Relaxed point defects in In2TeSe2 (I41md)

Each is one defect in a periodic cell, named by the atoms that it adds and removes. Nearby atoms may have rearranged, and its site needn't be the most stable one. Unless it was free, the lattice is the bulk crystal's, which may come from another functional.

One Se vacancy (In20Se19Te10, charge +2), relaxed in r2SCAN+rVV10:
49
Lattice="0 0 -11.4407 11.547 3.849 -5.7203 3.849 -11.547 -5.7203" pbc="T T T"
In 13.32 -3.367 -19.877
Te 11.481 -7.774 -18.951
Se 13.514 -3.947 -17.42
Se 9.607 -3.842 -17.358
In 11.487 -5.712 -17.164
In 11.556 -2.101 -16.997
In 11.624 2.207 -16.997
Te 7.593 -7.573 -16.049
Se 11.577 -5.88 -14.569
Se 3.739 -5.609 -14.6
In 5.773 0.017 -14.515
Se 11.544 -1.989 -14.436
Se 11.557 1.995 -14.428
In 9.713 -7.743 -14.328
In 9.785 0.011 -14.337
In 13.109 -8.036 -14.188
In 6.105 -6.529 -14.022
Te 7.902 -4.181 -13.107
Se 5.666 -0.105 -11.9
Se 9.537 -0.15 -11.754
Se 9.727 -7.943 -11.727
Se 5.763 -7.676 -11.716
In 7.624 -9.59 -11.592
Se 13.48 -7.603 -11.637
Se 1.95 0.234 -11.602
In 7.544 -1.894 -11.508
In 7.614 1.659 -11.499
In 7.9 -6.173 -11.134
Te 3.8 -3.978 -10.366
Te 11.486 -3.742 -10.355
Te 3.871 -11.06 -9.776
Se 7.728 -9.68 -8.982
Se 7.56 -1.985 -8.914
Se 7.486 1.687 -8.889
Se 7.793 -5.904 -8.606
In 5.889 -4.029 -8.59
In 1.752 -3.848 -8.534
In 9.42 -3.806 -8.505
Te 3.8 -7.34 -7.828
Te 3.816 -0.085 -7.659
Te 11.596 0.046 -7.294
In 3.818 -9.882 -6.925
Se 5.82 -3.863 -5.998
Se 1.853 -3.791 -5.944
In 3.809 -5.569 -5.771
In 3.869 -2.083 -5.809
Te 7.849 0.015 -4.835
Se 4.072 -2.064 -3.202
In 2.353 -0.224 -2.695

One Se vacancy (In20Se19Te10, charge -2), relaxed in r2SCAN+rVV10:
49
Lattice="0 0 -11.4407 11.547 3.849 -5.7203 3.849 -11.547 -5.7203" pbc="T T T"
In 13.577 -4.36 -20.441
Te 11.756 -7.678 -18.928
Se 13.484 -3.899 -17.748
Se 9.591 -3.839 -17.467
In 11.621 -2.1 -17.314
In 11.574 -5.593 -17.156
In 11.564 2.135 -17.117
In 3.877 -9.622 -16.468
Te 8.011 -7.397 -16.234
In 5.663 -8.135 -14.755
Se 11.567 -1.943 -14.682
Se 3.819 -6.053 -14.609
Se 11.681 -5.631 -14.552
Se 11.514 1.973 -14.507
In 9.873 -7.574 -14.302
In 5.616 -0.005 -14.264
In 9.767 -0.03 -14.314
In 13.424 -7.581 -14.166
Te 7.428 -3.765 -13.211
Se 5.757 -7.836 -12.031
Se 9.639 -7.598 -11.71
Se 9.636 -0.011 -11.713
Se 5.751 0.078 -11.67
Se 13.489 -7.653 -11.59
In 7.545 -5.947 -11.558
Se 1.97 0.03 -11.544
In 7.724 -9.446 -11.441
In 7.676 -1.755 -11.371
In 7.721 1.83 -11.393
Te 11.27 -3.504 -10.503
Te 3.797 -3.811 -10.395
Se 7.577 -5.798 -8.939
Se 7.742 -9.554 -8.834
Se 7.572 -1.857 -8.782
Se 7.797 1.987 -8.797
In 1.76 -3.83 -8.57
In 5.833 -3.847 -8.566
In 9.378 -3.838 -8.625
Te 11.552 0.096 -7.503
Te 3.968 -0.072 -7.385
Te 3.877 -7.897 -7.324
Se 1.876 -3.912 -5.982
Se 5.774 -3.907 -5.973
In 3.833 -5.733 -5.692
In 3.818 -2.154 -5.608
Te 7.671 -0.031 -4.641
Te 0.079 -0.014 -4.54
Se 3.813 -1.95 -3.018
In 2.083 0.094 -2.676

One Se vacancy (In20Se19Te10, charge +1, atomic moments summing to 0.6 μB), relaxed in r2SCAN+rVV10:
49
Lattice="0 0 -11.4407 11.547 3.849 -5.7203 3.849 -11.547 -5.7203" pbc="T T T"
In 13.096 -3.038 -19.891
Te 11.585 -7.773 -18.973
Se 13.494 -3.908 -17.466
Se 9.585 -3.893 -17.382
In 11.534 -5.696 -17.21
In 11.529 -2.146 -16.956
In 11.622 2.225 -17.028
Te 7.623 -8.167 -16.087
Se 11.48 -5.895 -14.607
Se 3.795 -5.71 -14.633
Se 11.528 -1.958 -14.4
In 5.768 0.054 -14.412
Se 11.578 2.032 -14.448
In 9.698 -7.848 -14.347
In 9.8 0.061 -14.283
In 13.104 -7.948 -14.158
In 6.194 -6.696 -14.219
Te 7.683 -4.101 -13.157
Se 5.705 -7.761 -11.822
Se 5.723 -0.038 -11.809
Se 9.658 -7.841 -11.739
Se 9.62 -0.043 -11.698
In 7.622 -9.557 -11.573
Se 13.492 -7.531 -11.613
Se 1.96 0.256 -11.603
In 7.655 -1.845 -11.477
In 7.668 1.723 -11.451
In 7.718 -6.11 -11.245
Te 11.451 -4.068 -10.36
Te 3.794 -3.914 -10.378
Te 3.869 -11.028 -9.77
Se 7.73 -9.652 -8.959
Se 7.635 -1.977 -8.869
Se 7.598 1.675 -8.829
Se 7.665 -5.92 -8.687
In 5.879 -3.942 -8.598
In 9.393 -3.921 -8.54
In 1.758 -3.821 -8.534
Te 3.786 -7.309 -7.866
Te 3.889 -0.098 -7.593
Te 11.718 -0.016 -7.279
In 3.84 -9.831 -6.916
Se 5.838 -3.882 -5.997
Se 1.878 -3.768 -5.942
In 3.811 -5.575 -5.771
In 3.917 -2.086 -5.738
Te 7.833 0.047 -4.75
Se 4.081 -2.046 -3.128
In 2.354 -0.192 -2.699

One Se vacancy (In20Se19Te10, charge -1, atomic moments summing to 0.6 μB), relaxed in r2SCAN+rVV10:
49
Lattice="0 0 -11.4407 11.547 3.849 -5.7203 3.849 -11.547 -5.7203" pbc="T T T"
In 13.66 -4.172 -20.372
Te 11.697 -7.736 -18.92
Se 13.536 -3.921 -17.711
Se 9.644 -3.855 -17.533
In 11.646 -2.094 -17.316
In 11.602 -5.626 -17.179
In 11.551 2.183 -17.072
In 3.864 -9.589 -16.547
Te 7.864 -7.495 -16.227
In 5.582 -7.989 -14.661
Se 11.617 -1.948 -14.697
Se 3.832 -5.908 -14.619
Se 11.584 -5.65 -14.574
Se 11.493 1.977 -14.477
In 9.812 -7.629 -14.34
In 9.778 -0.062 -14.335
In 5.616 0.014 -14.261
In 13.364 -7.555 -14.117
Te 7.434 -3.826 -13.238
Se 5.694 -7.895 -11.983
Se 9.588 -7.629 -11.749
Se 9.655 -0.101 -11.731
Se 5.766 0.084 -11.665
In 7.5 -5.985 -11.552
In 7.712 -9.499 -11.459
Se 13.46 -7.597 -11.529
Se 1.955 0.104 -11.495
In 7.632 -1.79 -11.42
In 7.8 1.774 -11.373
Te 11.395 -3.771 -10.559
Te 3.826 -3.739 -10.388
Se 7.564 -5.816 -8.94
Se 7.732 -9.546 -8.849
Se 7.686 -1.891 -8.829
Se 7.783 1.975 -8.779
In 9.428 -3.913 -8.691
In 1.773 -3.792 -8.579
In 5.871 -3.806 -8.563
Te 11.606 0.138 -7.465
Te 3.857 -7.845 -7.352
Te 3.99 -0.097 -7.421
Se 1.884 -3.886 -5.986
Se 5.803 -3.868 -5.967
In 3.854 -5.667 -5.742
In 3.828 -2.129 -5.588
Te 7.67 -0.067 -4.645
Te 0.032 0.006 -4.475
Se 3.792 -1.923 -2.994
In 2.071 0.12 -2.647

One Se vacancy (In20Se19Te10, charge -3, atomic moments summing to 0.6 μB), relaxed in r2SCAN+rVV10:
49
Lattice="0 0 -11.4407 11.547 3.849 -5.7203 3.849 -11.547 -5.7203" pbc="T T T"
In 13.51 -4.574 -20.279
Te 12.305 -7.286 -19.053
Se 13.579 -3.696 -17.603
Se 9.644 -3.821 -17.463
In 11.617 -2.028 -17.336
In 11.718 -5.472 -17.1
In 11.535 2.139 -17.116
Te 7.951 -7.243 -16.233
In 5.657 -8.254 -14.732
Se 11.561 -1.964 -14.697
Se 3.792 -6.185 -14.612
Se 11.689 -5.68 -14.507
Se 11.5 1.93 -14.513
In 9.85 -7.612 -14.369
In 9.751 -0.084 -14.274
In 13.35 -7.726 -14.21
In 5.586 -0.08 -14.241
Te 7.457 -3.742 -13.161
Se 5.733 -7.819 -11.973
Se 9.612 -7.627 -11.757
Se 9.606 -0.019 -11.701
Se 5.673 0.056 -11.668
Se 13.42 -7.712 -11.632
In 7.542 -5.955 -11.554
Se 1.932 0.042 -11.576
In 7.676 1.987 -11.595
In 7.689 -9.454 -11.45
In 7.616 -1.695 -11.332
Te 11.402 -3.304 -10.362
Te 3.834 -3.744 -10.337
Se 7.655 -5.803 -8.929
Se 7.701 1.919 -8.868
Se 7.728 -9.615 -8.85
Se 7.581 -1.87 -8.739
In 1.755 -3.865 -8.562
In 9.426 -3.822 -8.626
In 5.877 -3.884 -8.518
Te 11.526 0.142 -7.545
Te 3.892 -7.847 -7.429
Te 3.853 -0.084 -7.405
Se 1.877 -3.936 -5.977
Se 5.769 -3.94 -5.932
In 3.817 -5.787 -5.669
In 3.816 -2.176 -5.628
In 3.795 -9.618 -5.143
Te 0.043 -0.059 -4.561
Te 7.655 -0.089 -4.61
Se 3.775 -2.011 -3.035
In 2.054 0.035 -2.707

One Te vacancy (In20Se20Te9, charge -2), relaxed in r2SCAN+rVV10:
49
Lattice="0 0 -11.4407 11.547 3.849 -5.7203 3.849 -11.547 -5.7203" pbc="T T T"
In 13.665 -3.913 -20.015
Te 11.269 -7.696 -18.814
Se 13.521 -3.916 -17.421
Se 9.594 -3.805 -17.402
In 11.599 2.155 -17.28
In 11.597 -2.094 -17.131
In 11.508 -5.634 -17.038
Te 7.825 -7.604 -16.046
In 13.672 -7.879 -14.769
Se 3.895 -9.682 -14.656
Se 11.507 1.974 -14.653
Se 3.876 -5.785 -14.55
Se 11.646 -5.715 -14.499
Se 11.517 -1.926 -14.538
In 5.692 -7.75 -14.354
In 9.707 0.044 -14.341
In 9.93 -7.647 -14.224
In 5.46 -0.057 -14.227
Te 7.741 -3.835 -13.171
Se 1.929 0.076 -11.984
Se 13.426 -7.776 -11.908
Se 5.831 -7.774 -11.749
Se 9.578 0.093 -11.735
Se 9.755 -7.593 -11.628
Se 5.648 -0.095 -11.631
In 7.721 -5.938 -11.424
In 7.687 -1.742 -11.413
In 7.886 -9.45 -11.299
In 7.516 1.764 -11.312
Te 3.832 -3.852 -10.347
Te 11.559 -3.878 -10.339
Se 7.668 -5.803 -8.823
Se 7.72 -1.903 -8.817
Se 7.58 1.794 -8.756
Se 7.811 -9.496 -8.748
In 9.479 -3.869 -8.552
In 1.731 -3.797 -8.576
In 5.909 -3.84 -8.557
Te 3.637 -7.643 -7.496
Te 11.76 -0.055 -7.488
Te 4.198 0.009 -7.352
Se 5.799 -3.899 -5.969
Se 1.874 -3.773 -5.982
In 3.774 -9.855 -5.844
In 3.792 -5.603 -5.699
In 3.891 -2.058 -5.584
Te 7.579 -0.111 -4.595
In 1.729 0.148 -3.42
Se 3.771 -2.014 -3.042

One Te vacancy (In20Se20Te9, charge -1, atomic moments summing to 0.6 μB), relaxed in r2SCAN+rVV10:
49
Lattice="0 0 -11.4407 11.547 3.849 -5.7203 3.849 -11.547 -5.7203" pbc="T T T"
In 13.68 -3.87 -20.024
Te 11.332 -7.695 -18.904
Se 13.525 -3.893 -17.437
Se 9.601 -3.82 -17.416
In 11.591 -2.092 -17.15
In 11.597 2.128 -17.179
In 11.523 -5.636 -17.115
Te 7.894 -7.637 -16.029
Se 3.915 -9.655 -14.59
In 13.759 -7.792 -14.555
Se 3.905 -5.756 -14.57
Se 11.776 -5.767 -14.565
Se 11.496 -1.952 -14.561
Se 11.476 1.949 -14.585
In 5.72 -7.711 -14.37
In 9.679 -0.004 -14.359
In 10.005 -7.673 -14.221
In 5.387 -0.033 -14.216
Te 7.714 -3.838 -13.187
Se 13.438 -7.762 -11.825
Se 5.823 -7.741 -11.772
Se 9.58 0.048 -11.761
Se 1.945 0.062 -11.835
Se 9.746 -7.638 -11.633
Se 5.653 -0.053 -11.629
In 7.834 -9.464 -11.391
In 7.729 -5.935 -11.431
In 7.67 -1.753 -11.418
In 7.568 1.772 -11.4
Te 3.822 -3.857 -10.354
Te 11.575 -3.852 -10.35
Se 7.579 -9.574 -8.833
Se 7.686 -5.805 -8.833
Se 7.706 -1.899 -8.823
Se 7.813 1.869 -8.839
In 9.481 -3.858 -8.572
In 1.717 -3.832 -8.588
In 5.911 -3.848 -8.573
Te 3.673 -7.685 -7.474
Te 11.733 -0.012 -7.468
Te 4.113 0.001 -7.448
Se 5.802 -3.887 -5.976
Se 1.877 -3.796 -6.001
In 3.788 -9.826 -5.746
In 3.802 -5.606 -5.716
In 3.889 -2.064 -5.665
Te 7.506 -0.087 -4.577
Se 3.623 -1.947 -3.113
In 1.634 0.078 -3.126

One In vacancy (In19Se20Te10, charge -3), loosely relaxed in r2SCAN+rVV10:
49
Lattice="0 0 -11.4407 11.547 3.849 -5.7203 3.849 -11.547 -5.7203" pbc="T T T"
In 13.676 -4.08 -20.138
Te 11.609 -7.698 -18.912
Se 9.607 -3.868 -17.46
Se 13.487 -3.812 -17.508
In 11.544 -2.04 -17.204
In 11.591 -5.603 -17.145
In 11.523 2.376 -17.032
Te 7.718 -7.761 -16.1
Se 3.819 -9.802 -14.727
Se 11.546 -5.777 -14.571
Se 11.501 -2.014 -14.587
Se 3.849 -5.852 -14.51
Se 11.609 1.887 -14.468
In 5.537 -7.961 -14.411
In 9.8 -7.759 -14.336
In 5.623 -0.022 -14.335
In 9.813 0.018 -14.314
In 13.37 -7.712 -14.099
Te 7.699 -3.805 -13.229
Se 5.736 -7.678 -11.781
Se 9.647 -7.696 -11.744
Se 9.667 -0.068 -11.711
Se 5.773 0.04 -11.746
Se 13.315 -7.681 -11.6
Se 2.055 -0.02 -11.632
In 7.696 -5.929 -11.512
In 7.659 -9.447 -11.403
In 7.664 -1.789 -11.357
In 7.77 1.753 -11.429
Te 11.511 -3.802 -10.376
Te 3.888 -3.323 -10.272
Te 11.535 3.787 -10.25
Se 7.838 -5.893 -8.913
Se 7.727 1.855 -8.852
Se 7.673 -9.63 -8.834
Se 7.515 -2.024 -8.829
In 1.857 -4.057 -8.559
In 9.404 -3.758 -8.616
In 5.601 -4.57 -8.504
Te 3.908 -6.944 -7.87
Te 3.884 0.089 -7.528
Te 11.447 0.144 -7.351
Se 5.862 -3.779 -5.983
Se 1.877 -3.714 -5.948
In 3.904 -2.025 -5.802
In 3.836 -5.49 -5.593
Te 7.72 0.013 -4.649
Se 3.891 -1.978 -3.195
In 2.038 -0.077 -2.693

One In vacancy (In19Se20Te10, charge -2, atomic moments summing to 0.6 μB), loosely relaxed in r2SCAN+rVV10:
49
Lattice="0 0 -11.4407 11.547 3.849 -5.7203 3.849 -11.547 -5.7203" pbc="T T T"
In 13.687 -4.169 -20.232
Te 11.634 -7.742 -18.896
Se 13.492 -3.857 -17.598
Se 9.607 -3.889 -17.469
In 11.558 -2.072 -17.249
In 11.586 -5.636 -17.146
In 11.422 2.262 -16.961
Te 7.786 -7.812 -16.073
Se 3.886 -9.855 -14.826
Se 3.862 -5.944 -14.664
Se 11.569 -5.81 -14.564
Se 11.475 -2.027 -14.637
In 5.583 -8.007 -14.42
Se 11.516 1.856 -14.402
In 9.832 -7.806 -14.266
In 5.647 0.007 -14.3
In 9.752 -0.049 -14.32
In 13.379 -7.734 -14.067
Te 7.659 -3.828 -13.278
Se 5.707 -7.669 -11.796
Se 9.631 -7.706 -11.673
Se 9.663 -0.105 -11.71
Se 5.794 0.031 -11.709
Se 13.386 -7.606 -11.562
In 7.681 -5.926 -11.533
In 7.678 -1.819 -11.418
Se 2.183 -0.347 -11.399
In 7.795 1.747 -11.379
In 7.614 -9.43 -11.316
Te 11.487 -3.865 -10.431
Te 3.684 -3.11 -10.395
Se 7.708 -5.819 -8.932
Se 7.567 -2.012 -8.861
Se 7.772 1.819 -8.796
Se 7.63 -9.659 -8.731
In 5.702 -4.091 -8.594
In 9.438 -3.844 -8.621
In 1.808 -4.041 -8.519
Te 3.82 -6.502 -8.243
Te 3.874 0.13 -7.469
Te 11.423 0.143 -7.368
Se 5.858 -3.665 -5.992
Se 1.855 -3.68 -5.907
In 3.866 -5.418 -5.723
In 3.851 -1.967 -5.734
Te 7.684 0.046 -4.673
Te 0.089 -0.129 -4.384
Se 3.968 -2.022 -3.129
In 2.123 -0.203 -2.533

One interstitial Se atom (In20Se21Te10, charge -2), loosely relaxed in r2SCAN+rVV10:
51
Lattice="0 0 -11.4407 11.547 3.849 -5.7203 3.849 -11.547 -5.7203" pbc="T T T"
In 13.576 -3.974 -20.013
Te 11.502 -7.603 -18.895
Se 9.56 -3.759 -17.434
Se 13.475 -3.822 -17.43
In 11.539 -2.033 -17.214
In 11.574 2.08 -17.117
In 11.472 -5.584 -17.018
Te 15.375 -7.688 -16.12
Te 7.635 -7.618 -16.101
Se 7.657 -1.895 -15.243
Se 3.888 -9.69 -14.59
Se 3.746 -5.792 -14.56
Se 11.522 -1.955 -14.632
Se 11.573 1.901 -14.562
In 5.865 -0.107 -14.495
In 9.509 -0.137 -14.463
Se 11.523 -5.667 -14.396
In 5.603 -7.667 -14.25
In 13.283 -7.662 -14.349
In 9.732 -7.628 -14.325
Te 7.678 -4.014 -13.136
Se 9.586 -7.819 -11.758
Se 13.501 -7.658 -11.761
Se 5.733 -0.037 -11.826
Se 9.618 -0.048 -11.799
Se 5.682 -7.843 -11.673
Se 2.002 -0.013 -11.728
In 7.653 -9.587 -11.475
In 7.664 -1.817 -11.504
In 7.677 1.732 -11.549
In 7.649 -6.021 -11.233
Te 3.862 -4.037 -10.368
Te 11.505 -4.037 -10.373
Se 7.7 -9.706 -8.903
Se 7.672 -2.046 -8.899
Se 7.651 1.945 -8.935
Se 7.68 -6.019 -8.588
In 5.93 -4.021 -8.57
In 9.43 -4.025 -8.565
In 1.741 -3.884 -8.624
Te 3.773 -0.099 -7.552
Te 3.885 -7.7 -7.512
Te 11.603 0.061 -7.529
Se 1.832 -3.919 -6.017
Se 5.747 -3.896 -5.985
In 3.923 -9.777 -5.746
In 3.8 -5.652 -5.709
In 3.778 -2.133 -5.727
Te 7.749 1.664 -4.192
Se 3.819 -1.977 -3.162
In 2.075 -0.043 -2.892

One interstitial Se atom (In20Se21Te10, charge -1, atomic moments summing to 0.6 μB), relaxed in r2SCAN+rVV10:
51
Lattice="0 0 -11.4407 11.547 3.849 -5.7203 3.849 -11.547 -5.7203" pbc="T T T"
In 13.585 -3.94 -20.025
Te 11.444 -7.664 -18.924
Se 13.473 -3.863 -17.435
Se 9.554 -3.837 -17.43
In 11.52 -2.083 -17.177
In 11.493 -5.624 -17.102
In 11.554 2.05 -17.144
Te 7.656 -7.661 -16.09
Se 7.682 -1.777 -15.197
Se 3.86 -9.701 -14.575
Se 3.78 -5.784 -14.564
Se 11.523 -1.958 -14.597
Se 11.553 1.907 -14.572
Se 11.535 -5.738 -14.497
In 5.75 -0.092 -14.393
In 9.604 -0.051 -14.392
In 5.595 -7.701 -14.279
In 9.743 -7.689 -14.307
In 13.291 -7.727 -14.343
Te 7.878 -3.96 -13.127
Se 13.476 -7.687 -11.752
Se 5.724 -0.064 -11.759
Se 9.63 0.02 -11.757
Se 5.691 -7.783 -11.691
Se 9.616 -7.778 -11.715
Se 1.973 -0.039 -11.728
In 7.712 -1.785 -11.467
In 7.644 1.743 -11.491
In 7.66 -9.549 -11.428
In 7.654 -6.018 -11.313
Te 11.515 -3.987 -10.38
Te 3.844 -3.931 -10.4
Te 11.515 3.783 -10.41
Se 7.65 -9.675 -8.852
Se 7.689 -1.977 -8.865
Se 7.647 1.882 -8.883
Se 7.655 -5.925 -8.701
In 9.436 -3.958 -8.58
In 1.751 -3.887 -8.62
In 5.908 -3.928 -8.598
Te 3.894 -7.718 -7.502
Te 3.762 -0.047 -7.518
Te 11.583 -0.004 -7.513
Se 1.855 -3.908 -6.02
Se 5.759 -3.882 -6.008
In 3.899 -9.793 -5.729
In 3.818 -5.653 -5.716
In 3.797 -2.119 -5.733
Te 7.669 1.412 -4.428
Se 3.813 -1.98 -3.158
In 2.042 -0.051 -2.89

One interstitial Te atom (In20Se20Te11, charge -2), loosely relaxed in r2SCAN+rVV10:
51
Lattice="0 0 -11.4407 11.547 3.849 -5.7203 3.849 -11.547 -5.7203" pbc="T T T"
In 13.579 -3.987 -19.995
Te 11.497 -7.58 -18.862
Se 9.614 -3.773 -17.485
Se 13.514 -3.806 -17.415
In 11.569 -2.028 -17.212
In 11.583 2.089 -17.141
In 11.52 -5.581 -16.958
Te 15.315 -7.708 -16.148
Te 7.647 -7.53 -16.122
Te 7.618 -1.861 -15.537
Se 3.907 -9.681 -14.608
Se 3.718 -5.785 -14.58
Se 11.549 -1.933 -14.632
Se 11.58 1.921 -14.584
In 9.544 -0.051 -14.472
In 5.789 -0.032 -14.463
In 13.252 -7.652 -14.342
In 5.598 -7.635 -14.296
In 9.728 -7.573 -14.328
Se 11.53 -5.623 -14.327
Te 7.637 -4.034 -13.137
Se 9.573 -7.81 -11.761
Se 13.477 -7.687 -11.758
Se 1.978 0.025 -11.764
Se 5.703 -0.03 -11.797
Se 9.599 -0.048 -11.804
Se 5.671 -7.854 -11.716
In 7.647 -9.594 -11.52
In 7.641 -1.814 -11.524
In 7.66 1.736 -11.543
In 7.623 -6.042 -11.243
Te 11.548 -4.055 -10.402
Te 3.864 -3.962 -10.397
Se 7.632 -9.702 -8.94
Se 7.702 -2.055 -8.919
Se 7.612 1.966 -8.932
Se 7.673 -6.011 -8.61
In 5.93 -4.005 -8.596
In 9.462 -4.045 -8.611
In 1.76 -3.864 -8.63
Te 3.838 -0.136 -7.556
Te 3.755 -7.714 -7.545
Te 11.622 0.058 -7.535
Se 5.703 -3.974 -6.011
Se 1.802 -3.88 -6.025
In 3.87 -9.774 -5.764
In 3.708 -5.675 -5.733
In 3.799 -2.148 -5.699
Te 7.713 1.785 -4.087
Se 3.752 -1.99 -3.137
In 2.015 -0.058 -2.93

One interstitial Te atom (In20Se20Te11, charge -1, atomic moments summing to 0.6 μB), relaxed in r2SCAN+rVV10:
51
Lattice="0 0 -11.4407 11.547 3.849 -5.7203 3.849 -11.547 -5.7203" pbc="T T T"
In 13.58 -3.962 -20.014
Te 11.398 -7.64 -18.878
Se 9.585 -3.836 -17.452
Se 13.495 -3.831 -17.427
In 11.533 -2.06 -17.18
In 11.569 2.067 -17.153
In 11.53 -5.6 -17.044
Te 7.653 -7.59 -16.122
Te 7.662 -1.67 -15.66
Se 3.88 -9.689 -14.6
Se 3.744 -5.788 -14.584
Se 11.561 -1.947 -14.596
Se 11.594 1.918 -14.581
Se 11.54 -5.689 -14.434
In 5.69 -0.067 -14.369
In 9.649 -0.011 -14.375
In 5.595 -7.67 -14.309
In 13.267 -7.707 -14.341
In 9.731 -7.628 -14.329
Te 7.715 -3.965 -13.171
Se 13.473 -7.695 -11.756
Se 1.964 -0.002 -11.761
Se 5.686 -7.806 -11.72
Se 9.592 -7.754 -11.743
Se 5.7 -0.063 -11.741
Se 9.613 -0.009 -11.745
In 7.666 -9.555 -11.477
In 7.678 -1.806 -11.485
In 7.634 1.732 -11.492
In 7.626 -6.009 -11.341
Te 11.529 -4.028 -10.396
Te 3.867 -3.926 -10.426
Te 11.465 3.803 -10.441
Se 7.621 -9.691 -8.897
Se 7.702 -2 -8.883
Se 7.614 1.915 -8.886
Se 7.655 -5.938 -8.727
In 9.45 -3.988 -8.602
In 1.789 -3.88 -8.637
In 5.912 -3.942 -8.605
Te 3.793 -7.725 -7.542
Te 3.832 -0.09 -7.523
Te 11.585 0.013 -7.52
Se 5.713 -3.956 -6.018
Se 1.824 -3.884 -6.034
In 3.871 -9.782 -5.755
In 3.733 -5.682 -5.737
In 3.8 -2.138 -5.707
Te 7.679 1.651 -4.141
Se 3.747 -1.995 -3.132
In 1.992 -0.055 -2.925

One interstitial In atom (In21Se20Te10, charge +3), relaxed in r2SCAN+rVV10:
51
Lattice="0 0 -11.4407 11.547 3.849 -5.7203 3.849 -11.547 -5.7203" pbc="T T T"
In 13.642 -3.951 -20.012
Te 11.658 -7.579 -19.011
Se 9.864 -3.811 -17.451
Se 13.664 -3.824 -17.42
In 11.625 2.109 -17.2
In 11.838 -5.668 -17.079
In 11.846 -1.948 -17.124
Te 15.389 -7.694 -16.151
Te 7.717 -6.891 -16.006
Te 7.697 -0.742 -15.995
In 7.731 -3.813 -15.769
Se 3.983 -9.636 -14.616
Se 11.432 1.968 -14.605
Se 3.718 -5.687 -14.541
Se 11.714 -5.643 -14.51
Se 11.689 -1.984 -14.544
In 13.368 -7.765 -14.309
In 5.561 -7.553 -14.319
In 9.877 -7.493 -14.324
In 5.539 -0.124 -14.293
In 9.859 -0.121 -14.317
Te 7.046 -3.827 -12.92
Se 1.966 0.111 -11.759
Se 5.747 -7.804 -11.738
Se 13.442 -7.754 -11.728
Se 9.69 -7.659 -11.745
Se 9.659 0.027 -11.73
Se 5.717 0.141 -11.722
In 7.772 -9.528 -11.57
In 7.731 1.881 -11.541
In 7.666 -6.07 -11.336
In 7.655 -1.583 -11.329
Te 11.579 -3.976 -10.377
Te 3.834 -3.696 -10.358
Se 7.823 -9.599 -8.97
Se 7.594 1.966 -8.942
Se 7.655 -5.808 -8.758
Se 7.748 -1.872 -8.755
In 9.475 -3.883 -8.641
In 5.934 -3.799 -8.613
In 1.772 -3.719 -8.562
Te 3.927 -0.072 -7.591
Te 3.745 -7.658 -7.533
Te 11.663 0.025 -7.535
Se 5.573 -3.858 -5.99
Se 1.776 -3.788 -5.968
In 3.789 -9.754 -5.767
In 3.553 -5.696 -5.672
In 3.641 -1.97 -5.656
Se 3.712 -1.986 -3.08
In 2.048 0.12 -2.905

One interstitial In atom (In21Se20Te10, charge +1), relaxed in r2SCAN+rVV10:
51
Lattice="0 0 -11.4407 11.547 3.849 -5.7203 3.849 -11.547 -5.7203" pbc="T T T"
In 13.624 -3.873 -20.016
Te 11.585 -7.715 -18.928
Se 9.705 -3.908 -17.526
Se 13.552 -3.816 -17.409
In 11.598 -2.051 -17.197
In 11.693 -5.677 -17.115
In 11.627 2.09 -17.148
Te 7.73 -7.552 -16.063
In 7.671 -2.621 -15.801
Se 3.891 -9.638 -14.578
Se 3.817 -5.716 -14.556
Se 11.364 -1.889 -14.612
Se 11.618 -5.747 -14.524
Se 11.692 2.037 -14.547
In 13.344 -7.763 -14.283
In 9.791 -7.663 -14.256
In 5.632 -7.644 -14.306
In 5.565 0.195 -14.283
In 9.8 0.245 -14.27
Te 7.887 -4.002 -12.997
Se 5.699 -7.769 -11.711
Se 9.663 -7.824 -11.66
Se 13.489 -7.717 -11.695
Se 2.013 0.018 -11.728
Se 5.736 -0.024 -11.709
Se 9.653 0.039 -11.689
In 7.643 -9.553 -11.493
In 7.728 -1.749 -11.438
In 7.665 1.783 -11.391
In 7.701 -6.116 -11.253
Te 3.784 -3.981 -10.46
Te 11.58 -3.916 -10.412
Te 11.535 3.701 -10.399
Se 7.545 -9.549 -8.885
Se 7.674 -1.943 -8.848
Se 7.663 1.875 -8.806
Se 7.674 -5.873 -8.686
In 5.893 -3.911 -8.722
In 9.459 -3.908 -8.683
In 1.756 -3.916 -8.604
Te 3.806 -0.048 -7.576
Te 3.859 -7.707 -7.514
Te 11.593 0.032 -7.516
Se 5.659 -3.886 -6.128
Se 1.81 -3.896 -5.998
In 3.723 -2.084 -5.765
In 3.883 -9.776 -5.726
In 3.722 -5.692 -5.695
Te 7.684 0.68 -4.557
Se 3.967 -1.911 -3.184
In 2.048 -0.061 -2.877

One interstitial In atom (In21Se20Te10, charge +2, atomic moments summing to 0.6 μB), relaxed in r2SCAN+rVV10:
51
Lattice="0 0 -11.4407 11.547 3.849 -5.7203 3.849 -11.547 -5.7203" pbc="T T T"
In 13.642 -3.922 -19.97
Te 11.473 -7.565 -19.011
Se 9.78 -3.786 -17.451
Se 13.63 -3.844 -17.373
In 11.598 2.088 -17.213
In 11.716 -5.631 -17.101
In 11.768 -1.986 -17.148
Te 15.388 -7.685 -16.141
Te 7.689 -0.532 -16.057
Te 7.717 -7.063 -16.03
In 7.586 -3.766 -15.629
Se 3.969 -9.628 -14.583
Se 3.735 -5.679 -14.578
Se 11.622 -1.94 -14.564
Se 11.46 1.991 -14.621
Se 11.646 -5.699 -14.52
In 13.336 -7.762 -14.324
In 5.579 -7.553 -14.341
In 9.816 -7.586 -14.288
In 5.549 -0.102 -14.337
In 9.805 -0.033 -14.311
Te 8.609 -3.804 -12.745
Se 9.694 -7.821 -11.706
Se 13.426 -7.77 -11.734
Se 5.759 -7.615 -11.743
Se 5.729 -0.013 -11.749
Se 1.956 0.073 -11.726
Se 9.664 0.204 -11.724
In 7.611 1.884 -11.554
In 7.64 -9.504 -11.512
In 7.802 -6.039 -11.312
In 7.786 -1.578 -11.301
Te 3.769 -3.727 -10.469
Te 11.581 -3.956 -10.326
Se 7.596 1.934 -8.953
Se 7.746 -9.617 -8.914
Se 7.637 -5.795 -8.738
In 5.879 -3.805 -8.738
Se 7.693 -1.859 -8.731
In 9.443 -3.855 -8.613
In 1.761 -3.736 -8.596
Te 3.725 -0.033 -7.551
Te 3.678 -7.709 -7.519
Te 11.682 0.011 -7.549
Se 5.525 -3.866 -6.142
Se 1.716 -3.83 -6.003
In 3.78 -9.781 -5.734
In 3.572 -5.682 -5.721
In 3.613 -2.034 -5.702
Se 3.735 -1.994 -3.12
In 2.027 0.06 -2.868
